Relaxed structures from a DFT study of interstitial H in a stack of amorphous HfO2 between TiN(001) electrodes with 5.2 more O per nm²

They can include metastable forms and reference structures, such as a clean host or a free molecule. Learned potentials proposed many of the starting structures, and made any amorphous part.

A periodic cell (HHf53N65O118Ti65), relaxed in r2SCAN:
302
Lattice="10.79 0 0 0 10.79 0 0.7237 -0.3621 28.615" pbc="T T T"
Ti 10.078 3.13 0.049
N 2.095 10.213 0.026
Ti 4.334 10.673 0.021
N 3.886 1.909 0.133
N 9.671 5.211 0.084
N 2.997 6.07 0.107
N 7.199 6.881 0.124
Ti 2.488 8.159 0.062
N 8.849 9.371 0.117
N 6.335 0.257 0.205
N 10.461 1.09 0.226
N 7.98 2.725 0.224
N 1.354 3.543 0.195
N 5.536 4.405 0.181
N 0.511 7.711 0.164
N 4.751 8.575 0.171
Ti 6.384 0.274 2.238
N 8.414 0.656 2.216
Ti 10.446 1.035 2.239
N 1.773 1.486 2.187
Ti 3.895 1.914 2.231
N 5.931 2.318 2.215
Ti 7.968 2.721 2.231
N 10.069 3.149 2.199
N 3.442 3.981 2.174
Ti 5.529 4.378 2.225
N 7.598 4.811 2.194
Ti 9.659 5.242 2.244
N 0.941 5.639 2.19
Ti 3.01 6.054 2.221
N 5.105 6.48 2.186
Ti 7.206 6.887 2.233
N 9.243 7.301 2.19
Ti 0.481 7.747 2.216
N 2.595 8.146 2.165
Ti 4.71 8.562 2.206
N 6.776 8.968 2.192
Ti 8.86 9.383 2.217
N 0.102 9.796 2.242
Ti 2.121 10.218 2.211
N 4.257 10.625 2.186
Ti 1.372 3.543 2.251
Ti 1.771 1.49 4.319
N 3.853 1.907 4.333
Ti 10.071 3.146 4.318
N 1.362 3.567 4.346
Ti 3.441 3.976 4.305
N 5.514 4.39 4.33
Ti 7.596 4.803 4.336
N 9.662 5.228 4.33
Ti 0.936 5.638 4.318
N 3.02 6.055 4.311
Ti 5.1 6.474 4.337
N 7.176 6.889 4.313
N 0.526 7.721 4.332
Ti 2.609 8.14 4.313
N 4.681 8.552 4.31
Ti 6.754 8.971 4.335
N 8.829 9.383 4.337
N 2.185 10.213 4.313
Ti 4.264 10.627 4.328
N 6.343 0.249 4.351
Ti 8.415 0.667 4.368
N 10.486 1.078 4.353
Ti 5.933 2.314 4.358
N 8 2.732 4.351
Ti 9.247 7.307 4.356
Ti 10.895 9.805 4.38
Ti 3.845 1.924 6.449
Ti 1.369 3.555 6.436
Ti 5.518 4.349 6.429
Ti 9.676 5.202 6.434
Ti 2.997 6.019 6.403
N 5.099 6.46 6.437
Ti 7.192 6.894 6.404
Ti 0.529 7.727 6.44
Ti 4.68 8.565 6.406
Ti 2.195 10.24 6.423
Ti 6.34 0.259 6.464
N 8.415 0.667 6.504
Ti 10.492 1.108 6.458
N 1.776 1.504 6.485
N 5.928 2.312 6.495
Ti 8.006 2.72 6.465
N 10.081 3.154 6.468
N 3.438 3.975 6.466
N 7.592 4.806 6.475
N 0.941 5.64 6.469
N 9.249 7.314 6.49
N 2.603 8.135 6.46
N 6.746 8.967 6.491
Ti 8.805 9.407 6.453
N 10.905 9.806 6.502
N 4.266 10.631 6.498
N 3.001 6.021 8.446
N 10.527 1.103 8.53
N 3.831 1.914 8.498
N 7.989 2.742 8.517
N 5.553 4.355 8.52
N 9.642 5.238 8.481
Ti 5.115 6.437 8.508
N 7.18 6.885 8.457
N 0.545 7.752 8.547
N 4.65 8.541 8.496
N 8.797 9.386 8.548
N 2.215 10.23 8.494
N 6.331 0.237 8.568
N 1.383 3.57 8.556
Ti 9.196 7.351 8.645
Ti 2.646 8.121 8.609
Ti 10.943 9.847 8.645
Ti 7.632 4.816 8.682
Ti 0.955 5.624 8.722
Ti 4.228 10.66 8.708
Ti 8.422 0.66 8.82
Ti 1.787 1.523 8.827
Ti 5.929 2.305 8.824
Ti 3.419 3.98 8.848
Ti 6.674 8.927 8.766
Ti 10.075 3.152 8.889
O 5.059 6.158 10.35
O 0.678 5.797 10.497
O 2.657 7.974 10.492
O 0.279 9.811 10.52
O 8.625 0.814 10.559
O 5.685 2.429 10.615
O 9.979 3.42 10.596
O 3.684 3.869 10.641
O 7.636 4.908 10.582
O 9.323 7.379 10.563
O 6.37 8.566 10.588
O 4.267 0.144 10.693
O 1.938 1.45 10.712
H 5.135 -0.129 11.031
Hf 5.766 4.437 11.303
Hf 0.652 7.855 11.258
Hf 9.63 5.251 11.586
Hf 4.369 7.591 11.601
Hf 7.93 8.434 11.92
Hf 3.718 2.082 11.983
Hf 0.994 0.205 12.08
O 7.28 10.397 12.364
Hf 8.43 1.31 12.485
O 7.305 2.893 12.571
O 1.591 9.129 12.647
O 5.485 6.106 12.727
O 10.886 6.599 12.697
O 9.697 8.961 12.693
O 8.296 6.498 12.815
O 2.977 6.81 12.86
O 10.444 1.389 12.971
O 2.397 3.455 13.03
O 4.849 3.658 13.021
O 4.529 9.021 12.964
O 2.546 0.852 13.174
O 10.01 4.195 13.18
O 4.973 1.155 13.567
O 6.997 8.299 13.751
Hf 3.375 5.154 13.924
Hf 6.098 10.125 14.047
Hf 0.666 3.288 14.122
Hf 9.741 7.485 14.134
Hf 2.816 8.62 14.248
Hf 6.293 2.777 14.41
Hf 6.645 6.314 14.428
O 7.517 1.052 14.468
O 7.385 4.474 14.707
O 1.61 4.942 14.971
O 0.798 7.816 14.969
Hf 3.321 0.948 15.2
O 4.909 5.237 15.242
O 4.382 9.857 15.25
O 1.879 10.125 15.262
O 8.559 6.479 15.547
O 3.201 7.021 15.485
O 9.25 8.904 15.517
O 1.715 2.115 15.586
O 10.163 3.313 15.808
O 10.101 0.665 15.864
O 4.776 2.391 15.865
O 6.832 9.932 16.024
O 6.193 7.322 16.195
Hf 11.002 9.567 16.297
O 7.387 2.706 16.425
Hf 8.709 4.523 16.36
Hf 8.209 0.72 16.537
Hf 1.369 6.483 16.53
Hf 11.161 2.008 17.149
Hf 4.565 6.394 17.083
Hf 7.893 8.218 17.061
O 3.547 0.435 17.206
O 10.493 5.51 17.168
Hf 5.081 9.82 17.314
O 0.618 8.033 17.534
Hf 5.683 2.749 17.685
O 4.015 8.244 17.698
O 8.989 9.897 17.764
O 0.786 0.072 17.854
O 6.46 0.788 17.913
O 5.774 4.757 17.85
O 2.729 5.808 17.875
O 9.358 1.68 18.136
O 8.421 4.317 18.33
O 8.192 6.687 18.307
O 6.507 8.859 18.501
O 1.742 2.231 18.624
Hf 2.641 0.419 19.042
Hf 9.968 5.89 19.093
O 4.527 2.045 19.225
O 10.691 3.938 19.435
O 4.926 6.476 19.374
O 4.554 10.242 19.445
Hf 10.083 10.494 19.427
O 6.82 2.847 19.64
Hf 6.877 5.478 19.592
Hf 8.889 2.859 19.857
O 9.676 8.389 19.878
Hf 6.287 0.666 19.986
Hf 2.921 6.112 20.006
O 0.923 6.546 19.998
O 1.312 9.904 19.983
O 2.951 4.113 20.137
O 8.317 0.67 20.337
Hf 5.254 8.359 20.259
O 10.595 1.517 20.484
Hf 1.283 2.964 20.618
O 8.68 5.07 20.623
O 7.143 7.289 20.595
O 3.066 8.019 20.783
O 2.666 1.341 20.862
Hf 4.466 3.042 21.013
Hf 0.779 8.32 21.084
O 5.667 4.655 21.328
O 6.433 9.761 21.265
Hf 8.49 8.473 21.612
O 10.159 9.906 21.585
O 5.531 1.442 21.744
O 8.911 2.888 21.967
O 0.591 4.312 22.037
O 2.988 5.912 22.136
O 9.882 7.142 22.129
O 5.223 7.418 22.159
Hf 9.58 0.971 22.364
O 3.885 9.993 22.416
O 3.026 3 22.547
Hf 9.44 4.992 22.655
Hf 2.73 0.816 22.868
O 0.707 1.408 22.998
O 1.407 8.366 23.026
O 8.142 10.318 22.963
Hf 3.477 7.859 23.07
Hf 5.818 -0.15 23.153
Hf 5.872 5.612 23.162
O 7.735 5.988 23.19
Hf 2.014 4.732 23.462
O 4.238 1.162 24.207
O 10.894 5.741 24.185
O 6.423 3.778 24.255
O 6.828 1.135 24.406
O 9.3 3.885 24.413
O 3.944 4.51 24.402
O 9.447 1.183 24.532
O 6.565 9.206 24.451
O 1.867 -0.04 24.571
O 2.415 6.611 24.614
O 4.966 6.802 24.573
O 9.649 8.832 24.601
O 4.018 9.078 24.69
O 1.223 3.354 24.847
Hf 11.22 7.716 24.759
Hf 4.881 2.83 25.109
Hf 8.303 10.171 25.122
Hf 11.405 1.461 25.215
Hf 7.93 2.628 25.248
Hf 5.58 8.27 25.949
Hf 10.502 4.613 25.951
Hf 3.672 5.778 26.069
Hf 2.947 9.929 26.109
O 1.224 8.831 26.362
O 6.24 2.528 26.574
O 10.173 6.668 26.564
O 10.239 -0.199 26.739
O 8.081 0.982 26.741
O 2.264 1.051 26.745
O 8.488 4.214 26.73
O 7.502 8.811 26.726
O 10.638 2.673 26.799
O 4.032 3.78 26.763
O 1.692 5.246 26.755
O 5.687 6.252 26.796
O 3.59 7.801 26.818
O 4.943 10.149 26.791
Ti 11.349 9.558 28.047
Ti 9.128 0.392 28.222
Ti 6.722 1.908 28.244
Ti 10.003 6.88 28.368
Ti 8.288 4.433 28.519
Ti 2.452 1.151 28.584
Ti 4.177 3.581 28.606
Ti 1.674 5.24 28.593
Ti 5.882 6.116 28.591
Ti 7.529 8.617 28.553

A periodic cell (HHf53N65O118Ti65), relaxed in r2SCAN:
302
Lattice="10.79 0 0 0 10.79 0 0.7237 -0.3621 28.615" pbc="T T T"
Ti 10.076 3.129 0.048
N 2.091 10.213 0.024
Ti 4.332 10.671 0.029
N 3.885 1.911 0.131
N 9.67 5.212 0.085
N 2.993 6.071 0.109
N 7.198 6.881 0.126
Ti 2.48 8.16 0.059
N 8.847 9.372 0.121
N 6.337 0.258 0.213
N 10.458 1.089 0.227
N 7.978 2.724 0.227
N 1.351 3.543 0.195
N 5.534 4.403 0.18
N 0.509 7.713 0.163
N 4.754 8.575 0.171
Ti 6.377 0.273 2.25
N 8.412 0.656 2.226
Ti 10.443 1.04 2.242
N 1.771 1.487 2.185
Ti 3.894 1.91 2.226
N 5.93 2.318 2.222
Ti 7.964 2.718 2.231
N 10.067 3.15 2.199
Ti 1.374 3.549 2.25
N 3.441 3.982 2.173
Ti 5.526 4.374 2.227
N 7.596 4.81 2.195
Ti 9.661 5.238 2.244
N 0.939 5.64 2.187
Ti 3.003 6.059 2.219
N 5.103 6.481 2.186
Ti 7.207 6.893 2.236
N 9.241 7.303 2.192
Ti 0.475 7.743 2.218
N 2.593 8.147 2.163
Ti 4.71 8.565 2.204
N 6.774 8.968 2.197
Ti 8.857 9.386 2.217
N 0.099 9.797 2.245
Ti 2.122 10.216 2.211
N 4.256 10.626 2.179
Ti 1.767 1.487 4.319
N 3.851 1.906 4.337
Ti 10.066 3.143 4.318
N 1.359 3.566 4.344
Ti 3.441 3.97 4.305
N 5.511 4.392 4.324
Ti 7.59 4.811 4.337
N 9.661 5.231 4.327
Ti 0.939 5.641 4.316
N 3.018 6.054 4.308
Ti 5.096 6.468 4.335
N 7.174 6.888 4.313
N 0.527 7.722 4.33
Ti 2.611 8.147 4.316
N 4.679 8.554 4.318
Ti 6.75 8.96 4.346
N 8.827 9.383 4.342
N 2.184 10.214 4.317
Ti 4.247 10.631 4.302
N 6.34 0.249 4.373
Ti 8.424 0.663 4.379
N 10.486 1.078 4.35
Ti 5.931 2.323 4.37
N 7.998 2.733 4.352
Ti 9.244 7.315 4.357
Ti 10.898 9.807 4.378
Ti 6.318 0.254 6.427
Ti 10.496 1.109 6.442
Ti 1.368 3.563 6.431
Ti 5.507 4.344 6.408
Ti 9.684 5.205 6.426
Ti 2.99 6.023 6.397
N 5.093 6.461 6.435
Ti 7.191 6.896 6.396
Ti 0.527 7.724 6.431
Ti 4.68 8.587 6.421
Ti 2.22 10.24 6.429
N 8.41 0.666 6.519
N 1.774 1.502 6.483
Ti 3.841 1.901 6.469
N 5.926 2.306 6.512
Ti 8.011 2.722 6.469
N 10.081 3.155 6.465
N 3.436 3.971 6.461
N 7.59 4.81 6.472
N 0.942 5.642 6.466
N 9.249 7.316 6.489
N 2.604 8.137 6.461
N 6.74 8.969 6.509
Ti 8.795 9.408 6.468
N 10.91 9.806 6.501
N 4.269 10.63 6.462
N 2.996 6.019 8.446
N 10.521 1.108 8.535
N 3.815 1.922 8.502
N 7.998 2.755 8.508
N 5.541 4.36 8.514
N 9.65 5.245 8.478
Ti 5.088 6.394 8.513
N 7.18 6.875 8.463
N 0.544 7.748 8.545
N 4.646 8.53 8.513
N 8.808 9.383 8.548
N 2.208 10.231 8.504
N 1.374 3.58 8.554
Ti 9.228 7.357 8.65
Ti 2.654 8.116 8.611
N 6.313 0.226 8.727
Ti 7.641 4.852 8.681
Ti 0.957 5.628 8.725
Ti 10.959 9.826 8.654
Ti 8.532 0.679 8.803
Ti 1.739 1.532 8.839
Ti 5.932 2.411 8.782
Ti 6.661 8.808 8.766
Ti 10.069 3.179 8.887
Ti 3.4 3.967 8.864
Ti 4.146 -0.085 8.999
H 6.368 0.263 9.76
O 5.05 6.134 10.355
O 0.684 5.794 10.498
O 2.663 7.973 10.494
O 0.277 9.8 10.525
O 8.608 0.836 10.551
O 5.717 2.433 10.583
O 9.968 3.422 10.596
O 3.686 3.839 10.647
O 7.639 4.921 10.579
O 9.335 7.373 10.566
O 6.392 8.526 10.598
O 4.141 0.224 10.703
O 1.839 1.485 10.716
Hf 5.781 4.418 11.325
Hf 0.662 7.848 11.281
Hf 9.632 5.247 11.595
Hf 4.386 7.593 11.598
Hf 7.952 8.435 11.93
Hf 3.728 2.032 11.962
Hf 0.976 0.2 12.09
O 7.336 10.396 12.374
Hf 8.425 1.345 12.484
O 7.284 2.927 12.561
O 1.605 9.124 12.649
O 5.497 6.1 12.728
O 10.901 6.574 12.708
O 9.737 8.934 12.695
O 8.308 6.494 12.823
O 2.988 6.805 12.855
O 10.426 1.381 12.979
O 2.39 3.456 13.031
O 4.84 3.646 13.021
O 4.536 9.008 12.976
O 2.536 0.85 13.169
O 9.998 4.174 13.18
O 4.968 1.153 13.576
O 7.001 8.299 13.746
Hf 3.373 5.143 13.917
Hf 6.096 10.13 14.023
Hf 0.675 3.292 14.124
Hf 9.756 7.469 14.144
Hf 2.827 8.615 14.25
Hf 6.279 2.791 14.417
Hf 6.649 6.315 14.428
O 7.515 1.08 14.458
O 7.39 4.475 14.711
O 1.61 4.944 14.975
O 0.808 7.812 14.972
Hf 3.321 0.946 15.196
O 4.913 5.23 15.237
O 4.386 9.859 15.249
O 1.883 10.123 15.259
O 3.207 7.018 15.49
O 9.258 8.897 15.515
O 1.712 2.111 15.585
O 8.56 6.478 15.553
O 10.164 3.317 15.816
O 10.1 0.665 15.863
O 4.769 2.396 15.869
O 6.836 9.941 16.007
O 6.192 7.326 16.192
Hf 11.006 9.569 16.295
O 7.384 2.71 16.433
Hf 8.709 4.523 16.365
Hf 8.206 0.726 16.53
Hf 1.375 6.484 16.536
Hf 11.16 2.008 17.148
Hf 4.568 6.393 17.081
Hf 7.896 8.22 17.056
O 3.548 0.435 17.204
O 10.494 5.516 17.172
Hf 5.085 9.822 17.306
O 0.628 8.038 17.535
Hf 5.68 2.749 17.687
O 4.023 8.244 17.702
O 8.989 9.899 17.76
O 0.787 0.073 17.853
O 6.458 0.788 17.91
O 5.776 4.757 17.851
O 2.735 5.806 17.879
O 9.357 1.68 18.136
O 8.421 4.32 18.336
O 8.192 6.69 18.305
O 6.511 8.863 18.497
O 1.743 2.233 18.623
Hf 2.644 0.421 19.041
Hf 9.967 5.894 19.095
O 4.526 2.043 19.228
O 10.69 3.939 19.435
O 4.929 6.474 19.376
O 4.556 10.242 19.444
Hf 10.084 10.495 19.423
O 6.819 2.845 19.641
Hf 6.877 5.479 19.592
Hf 8.888 2.858 19.857
O 9.679 8.386 19.875
Hf 6.287 0.665 19.985
Hf 2.924 6.112 20.007
O 0.926 6.546 19.999
O 1.315 9.906 19.982
O 2.953 4.112 20.142
O 8.317 0.669 20.336
Hf 5.255 8.36 20.252
O 10.595 1.517 20.483
Hf 1.282 2.966 20.614
O 8.68 5.072 20.626
O 7.144 7.291 20.593
O 3.067 8.019 20.783
O 2.665 1.343 20.863
Hf 4.467 3.041 21.016
Hf 0.782 8.322 21.08
O 5.668 4.655 21.328
O 6.433 9.76 21.265
Hf 8.492 8.475 21.61
O 10.16 9.906 21.582
O 5.532 1.44 21.746
O 8.912 2.887 21.967
O 0.593 4.311 22.038
O 2.99 5.913 22.138
O 9.882 7.143 22.129
O 5.224 7.419 22.158
Hf 9.581 0.97 22.362
O 3.884 9.994 22.416
O 3.034 2.998 22.555
Hf 9.44 4.993 22.654
Hf 2.731 0.818 22.868
O 0.707 1.408 22.999
O 1.407 8.367 23.024
O 8.144 10.316 22.962
Hf 3.478 7.86 23.068
Hf 5.818 -0.153 23.152
Hf 5.872 5.615 23.16
O 7.735 5.987 23.192
Hf 2.015 4.733 23.463
O 4.238 1.158 24.211
O 10.893 5.742 24.186
O 6.42 3.776 24.252
O 6.83 1.132 24.405
O 9.298 3.887 24.413
O 3.943 4.513 24.405
O 9.447 1.183 24.533
O 6.567 9.205 24.452
O 1.867 -0.039 24.571
O 2.415 6.613 24.614
O 4.967 6.803 24.573
O 9.65 8.833 24.602
O 4.019 9.079 24.69
O 1.222 3.355 24.848
Hf 11.222 7.718 24.756
Hf 4.876 2.83 25.107
Hf 8.304 10.173 25.121
Hf 11.404 1.462 25.214
Hf 7.926 2.628 25.245
Hf 5.58 8.273 25.95
Hf 10.499 4.614 25.95
Hf 3.672 5.78 26.069
Hf 2.95 9.932 26.108
O 1.224 8.833 26.362
O 6.237 2.527 26.57
O 10.17 6.668 26.566
O 10.235 -0.2 26.739
O 8.078 0.984 26.744
O 2.263 1.054 26.745
O 8.485 4.213 26.732
O 7.503 8.814 26.728
O 10.635 2.673 26.8
O 4.031 3.781 26.764
O 1.691 5.247 26.755
O 5.685 6.254 26.798
O 3.588 7.803 26.819
O 4.942 10.148 26.793
Ti 11.35 9.557 28.047
Ti 9.127 0.39 28.222
Ti 6.722 1.906 28.239
Ti 10 6.88 28.368
Ti 8.284 4.434 28.519
Ti 2.448 1.151 28.583
Ti 4.18 3.579 28.605
Ti 1.673 5.239 28.591
Ti 5.881 6.118 28.593
Ti 7.528 8.618 28.552

A periodic cell (HHf53N65O118Ti65), relaxed in r2SCAN:
302
Lattice="10.79 0 0 0 10.79 0 0.7237 -0.3621 28.615" pbc="T T T"
Ti 10.06 3.109 0.044
N 2.078 10.193 0.023
Ti 4.32 10.654 0.021
N 3.87 1.889 0.134
N 9.657 5.191 0.082
N 2.983 6.048 0.106
N 7.182 6.86 0.125
Ti 2.468 8.142 0.06
N 8.831 9.345 0.121
N 6.32 0.236 0.206
N 10.441 1.067 0.222
N 7.964 2.706 0.223
N 1.338 3.522 0.194
N 5.52 4.385 0.182
N 0.495 7.693 0.161
N 4.738 8.556 0.17
Ti 6.367 0.25 2.239
N 8.395 0.634 2.215
Ti 10.427 1.012 2.237
N 1.755 1.464 2.186
Ti 3.878 1.89 2.231
N 5.914 2.294 2.216
Ti 7.95 2.699 2.229
N 10.051 3.126 2.197
Ti 1.355 3.518 2.249
N 3.425 3.957 2.174
Ti 5.512 4.354 2.225
N 7.58 4.787 2.194
Ti 9.641 5.218 2.242
N 0.924 5.615 2.187
Ti 2.994 6.03 2.218
N 5.088 6.456 2.184
Ti 7.187 6.864 2.232
N 9.225 7.277 2.188
Ti 0.463 7.724 2.214
N 2.577 8.123 2.16
Ti 4.693 8.538 2.203
N 6.758 8.944 2.193
Ti 8.842 9.358 2.217
N 0.083 9.773 2.238
Ti 2.102 10.196 2.209
N 4.24 10.603 2.185
N 6.325 0.224 4.349
Ti 1.753 1.467 4.317
N 3.835 1.881 4.335
Ti 10.051 3.121 4.317
N 1.343 3.54 4.346
Ti 3.422 3.948 4.309
N 5.495 4.362 4.335
Ti 7.578 4.774 4.335
N 9.641 5.201 4.328
Ti 0.915 5.609 4.312
N 3 6.026 4.305
Ti 5.081 6.446 4.332
N 7.158 6.861 4.312
N 0.504 7.695 4.322
Ti 2.588 8.112 4.308
N 4.662 8.523 4.302
Ti 6.737 8.946 4.339
N 8.81 9.358 4.333
N 2.165 10.187 4.305
Ti 4.247 10.596 4.332
Ti 8.394 0.646 4.368
N 10.467 1.054 4.352
Ti 5.914 2.289 4.356
N 7.979 2.707 4.354
Ti 9.227 7.278 4.351
Ti 10.872 9.782 4.373
Ti 3.834 1.898 6.449
Ti 1.349 3.524 6.438
Ti 5.499 4.322 6.434
Ti 9.655 5.17 6.434
Ti 2.974 5.981 6.391
N 5.077 6.425 6.433
Ti 7.175 6.856 6.404
Ti 0.498 7.697 6.423
N 2.577 8.102 6.438
Ti 4.662 8.513 6.394
Ti 8.791 9.38 6.445
Ti 2.166 10.216 6.411
Ti 6.321 0.243 6.459
N 8.394 0.644 6.504
Ti 10.47 1.086 6.46
N 1.76 1.477 6.484
N 5.906 2.286 6.497
Ti 7.975 2.698 6.48
N 10.059 3.128 6.47
N 3.419 3.943 6.475
N 7.569 4.776 6.479
N 0.917 5.609 6.463
N 9.227 7.285 6.485
N 6.728 8.937 6.492
N 10.881 9.782 6.493
N 4.248 10.592 6.487
N 2.969 5.993 8.436
N 7.162 6.851 8.45
N 10.514 1.081 8.528
N 3.824 1.861 8.514
N 7.958 2.721 8.527
N 9.622 5.209 8.482
Ti 5.084 6.421 8.515
N 0.511 7.726 8.523
N 4.632 8.471 8.474
N 8.779 9.362 8.542
N 2.189 10.198 8.47
N 6.306 0.21 8.572
N 1.363 3.54 8.562
N 5.527 4.334 8.572
Ti 9.193 7.319 8.646
Ti 2.581 8.073 8.556
Ti 10.916 9.836 8.648
Ti 4.218 10.551 8.642
Ti 7.605 4.782 8.7
Ti 0.923 5.595 8.732
Ti 6.696 8.894 8.715
Ti 8.386 0.646 8.811
Ti 1.804 1.493 8.822
Ti 3.392 3.982 8.848
Ti 5.854 2.254 8.91
Ti 10.06 3.126 8.901
O 4.956 6.268 10.367
O 2.573 8.005 10.436
O 8.586 0.817 10.541
O 0.654 5.798 10.501
O 0.274 9.829 10.513
O 9.952 3.41 10.605
O 3.649 3.947 10.645
O 7.606 4.92 10.59
O 9.324 7.371 10.563
O 6.426 8.54 10.57
O 4.297 10.235 10.613
O 2.025 1.442 10.708
O 5.53 2.351 10.684
H 5.163 10.522 10.946
Hf 5.708 4.577 11.307
Hf 0.632 7.872 11.286
Hf 4.381 7.955 11.381
Hf 9.63 5.25 11.611
Hf 7.95 8.441 11.931
Hf 1.021 0.237 12.069
Hf 3.668 2.264 12.081
O 7.297 10.406 12.364
Hf 8.429 1.335 12.471
O 7.295 2.912 12.57
O 1.641 9.18 12.632
O 5.6 6.147 12.686
O 10.919 6.59 12.722
O 9.753 8.946 12.659
O 8.339 6.511 12.83
O 3.095 6.949 12.799
O 10.427 1.366 12.933
O 2.392 3.593 13.026
O 4.845 3.754 13.041
O 4.614 9.045 13.03
O 2.522 0.969 13.199
O 10.015 4.176 13.188
O 4.963 1.22 13.588
O 7.091 8.344 13.791
Hf 3.396 5.317 13.904
Hf 9.771 7.516 14.149
Hf 6.137 10.157 14.066
Hf 0.702 3.38 14.181
Hf 2.877 8.655 14.226
Hf 6.314 2.82 14.408
Hf 6.677 6.353 14.405
O 7.531 1.083 14.467
O 7.411 4.511 14.725
O 1.615 5.035 14.967
O 0.826 7.863 14.968
Hf 3.346 0.99 15.218
O 4.936 5.308 15.219
O 1.916 10.173 15.239
O 4.416 9.914 15.268
O 3.224 7.053 15.461
O 9.288 8.949 15.521
O 1.74 2.178 15.611
O 8.591 6.52 15.56
O 10.196 3.386 15.849
O 10.129 0.723 15.87
O 4.798 2.442 15.879
O 6.865 9.963 16.04
O 6.218 7.367 16.194
Hf 11.045 9.626 16.277
O 7.414 2.735 16.429
Hf 8.718 4.575 16.383
Hf 8.235 0.752 16.541
Hf 1.391 6.551 16.554
Hf 4.601 6.423 17.07
Hf 7.92 8.245 17.06
O 3.572 0.468 17.218
Hf 11.18 2.057 17.177
O 10.513 5.587 17.195
Hf 5.106 9.844 17.32
O 0.691 8.123 17.534
Hf 5.708 2.773 17.688
O 4.034 8.267 17.686
O 5.805 4.784 17.837
O 9.007 9.927 17.771
O 0.807 0.114 17.858
O 6.484 0.816 17.918
O 2.764 5.835 17.866
O 9.375 1.704 18.148
O 8.444 4.337 18.347
O 8.198 6.699 18.305
O 6.529 8.882 18.509
O 1.773 2.257 18.64
Hf 2.66 0.436 19.044
Hf 9.976 5.912 19.12
O 4.551 2.065 19.232
O 10.71 3.949 19.434
O 4.952 6.494 19.371
O 4.573 10.258 19.45
Hf 10.104 10.508 19.425
Hf 6.892 5.489 19.592
O 6.839 2.877 19.651
Hf 8.906 2.874 19.866
O 9.705 8.378 19.874
Hf 6.305 0.684 19.987
Hf 2.949 6.123 19.996
O 0.952 6.559 19.984
O 1.331 9.918 19.983
O 2.971 4.128 20.14
O 8.335 0.689 20.346
Hf 5.277 8.375 20.261
O 10.614 1.527 20.488
Hf 1.304 2.975 20.625
O 8.69 5.078 20.638
O 7.165 7.3 20.601
O 3.085 8.029 20.781
O 2.688 1.349 20.867
Hf 4.482 3.055 21.018
Hf 0.804 8.328 21.074
O 5.678 4.671 21.334
O 6.452 9.778 21.264
Hf 8.516 8.469 21.62
O 10.17 9.909 21.578
O 5.548 1.457 21.747
O 8.927 2.894 21.977
O 0.598 4.323 22.036
O 2.996 5.922 22.135
O 9.912 7.141 22.128
O 5.241 7.428 22.161
Hf 9.589 0.972 22.363
O 3.904 9.996 22.42
O 3.026 3.01 22.543
Hf 9.45 4.989 22.663
Hf 2.743 0.816 22.868
O 0.716 1.412 22.998
O 1.419 8.374 23.023
O 8.155 10.314 22.968
Hf 5.837 -0.142 23.145
Hf 3.489 7.859 23.067
Hf 5.893 5.623 23.164
O 7.754 6.007 23.197
Hf 2.024 4.737 23.459
O 4.245 1.169 24.203
O 10.895 5.736 24.191
O 6.436 3.788 24.259
O 6.837 1.146 24.398
O 9.306 3.879 24.417
O 3.95 4.51 24.402
O 9.456 1.175 24.537
O 6.556 9.219 24.461
O 1.872 -0.04 24.567
O 2.416 6.604 24.612
O 4.968 6.801 24.57
O 9.64 8.813 24.591
Hf 11.222 7.711 24.742
O 4.003 9.067 24.697
O 1.23 3.357 24.847
Hf 4.891 2.832 25.102
Hf 8.31 10.163 25.126
Hf 11.414 1.47 25.206
Hf 7.938 2.623 25.253
Hf 5.571 8.264 25.948
Hf 10.501 4.61 25.955
Hf 3.665 5.768 26.07
Hf 2.934 9.917 26.111
O 1.213 8.818 26.355
O 6.239 2.521 26.573
O 10.163 6.657 26.568
O 10.206 -0.239 26.742
O 2.245 1.039 26.747
O 8.069 0.966 26.743
O 8.48 4.207 26.732
O 7.495 8.793 26.727
O 10.626 2.66 26.793
O 4.023 3.763 26.759
O 1.686 5.235 26.757
O 5.675 6.237 26.796
O 3.58 7.787 26.82
O 4.929 10.138 26.793
Ti 11.329 9.533 28.044
Ti 9.111 0.365 28.226
Ti 6.712 1.887 28.24
Ti 9.988 6.861 28.369
Ti 8.273 4.416 28.519
Ti 2.434 1.13 28.586
Ti 4.163 3.558 28.6
Ti 1.661 5.219 28.595
Ti 5.864 6.094 28.59
Ti 7.513 8.593 28.551
